Relaxed structures: Fm-3m Cu(100) on Immm Rb2PtS2(001)

4 cells of Cu(100) on 1 of Rb2PtS2(001), with [001] along [100]; the film is strained by +2.0% and +1.7% in the plane and −2.8% along its normal. The learned potential PET-MAD placed the film on the substrate, for up to three pairs of terminations. DFT then relaxed up to 6 Å on each side of the interface, with the rest of the substrate held and the rest of the film rigid, and the same atoms of each slab alone.

The interface (28 Cu, 5 Pt, 10 Rb and 10 S atoms), relaxed in r2SCAN+rVV10:
53
Lattice="3.6415 0 0 0 7.2623 0 0 0 50.4" pbc="T T F"
Rb 1.82 3.635 7.013
Pt 1.814 0.001 8.676
S 3.637 1.522 8.675
S 3.634 5.741 8.675
Rb 1.814 3.631 10.631
Rb 0.001 7.261 11.71
S 1.821 2.104 13.61
Pt 0 3.631 13.61
S 1.821 5.158 13.61
Rb 0 0 15.487
Rb 1.821 3.631 16.628
Pt 1.821 0 18.505
S 0 1.527 18.505
S 0 5.736 18.505
Rb 1.821 3.631 20.383
Rb 0 0 21.524
S 1.821 2.104 23.401
Pt 0 3.631 23.401
S 1.821 5.158 23.401
Rb 0.003 7.256 25.282
Rb 1.836 3.611 26.415
S 0.018 1.483 28.291
S 0.018 5.732 28.284
Pt 1.838 7.238 28.297
Rb 1.847 3.606 30.096
Cu 0.473 7.21 33.133
Cu 2.292 1.773 33.171
Cu 0.461 3.579 33.206
Cu 2.293 5.385 33.174
Cu 2.292 7.21 34.838
Cu 0.471 1.745 34.851
Cu 2.288 3.578 34.869
Cu 0.471 5.412 34.852
Cu 2.292 1.759 36.598
Cu 0.47 3.578 36.595
Cu 2.292 5.398 36.598
Cu 0.471 7.21 36.6
Cu 0.471 1.763 38.329
Cu 2.292 3.578 38.329
Cu 0.471 5.394 38.329
Cu 2.292 7.21 38.329
Cu 2.291 1.763 40.032
Cu 0.47 3.579 40.032
Cu 2.291 5.394 40.032
Cu 0.47 7.21 40.032
Cu 0.468 1.762 41.766
Cu 2.289 3.577 41.766
Cu 0.468 5.393 41.766
Cu 2.289 7.209 41.766
Cu 2.288 1.761 43.436
Cu 0.468 3.577 43.436
Cu 2.288 5.393 43.436
Cu 0.468 7.208 43.436

The slab of Immm Rb2PtS2(001) alone (5 Pt, 10 Rb and 10 S atoms), relaxed in r2SCAN+rVV10:
25
Lattice="3.6415 0 0 0 7.2623 0 0 0 36" pbc="T T F"
Rb 1.82 3.635 6.509
Pt 1.814 0.001 8.172
S 3.637 1.522 8.17
S 3.634 5.741 8.17
Rb 1.814 3.631 10.127
Rb 0.001 7.261 11.206
S 1.821 2.104 13.105
Pt 0 3.631 13.105
S 1.821 5.158 13.105
Rb 0 0 14.983
Rb 1.821 3.631 16.123
Pt 1.821 0 18.001
S 0 1.527 18.001
S 0 5.736 18.001
Rb 1.821 3.631 19.879
Rb 0 0 21.019
S 1.821 2.104 22.897
Pt 0 3.631 22.897
S 1.821 5.158 22.897
Rb 0.002 7.259 24.813
Rb 1.83 3.624 25.872
S 0.009 1.512 27.832
S 0.009 5.729 27.831
Pt 1.83 7.252 27.847
Rb 1.83 3.621 29.456

The strained slab of Fm-3m Cu(100) alone (28 Cu atoms), relaxed in r2SCAN+rVV10:
28
Lattice="3.6415 0 0 0 7.2623 0 0 0 24" pbc="T T F"
Cu 2.297 1.759 6.858
Cu 0.477 3.575 6.856
Cu 2.298 5.392 6.857
Cu 0.476 7.206 6.858
Cu 0.477 1.761 8.533
Cu 2.298 3.576 8.533
Cu 0.477 5.39 8.533
Cu 2.297 7.206 8.534
Cu 2.298 1.76 10.276
Cu 0.477 3.575 10.277
Cu 2.298 5.391 10.277
Cu 0.477 7.207 10.276
Cu 0.478 1.76 12.001
Cu 2.298 3.575 12.001
Cu 0.478 5.391 12.001
Cu 2.298 7.207 12.001
Cu 2.298 1.76 13.704
Cu 0.477 3.576 13.704
Cu 2.298 5.391 13.704
Cu 0.477 7.207 13.704
Cu 0.475 1.759 15.438
Cu 2.296 3.574 15.438
Cu 0.475 5.39 15.438
Cu 2.296 7.205 15.438
Cu 2.295 1.758 17.108
Cu 0.474 3.574 17.108
Cu 2.295 5.389 17.108
Cu 0.474 7.205 17.108
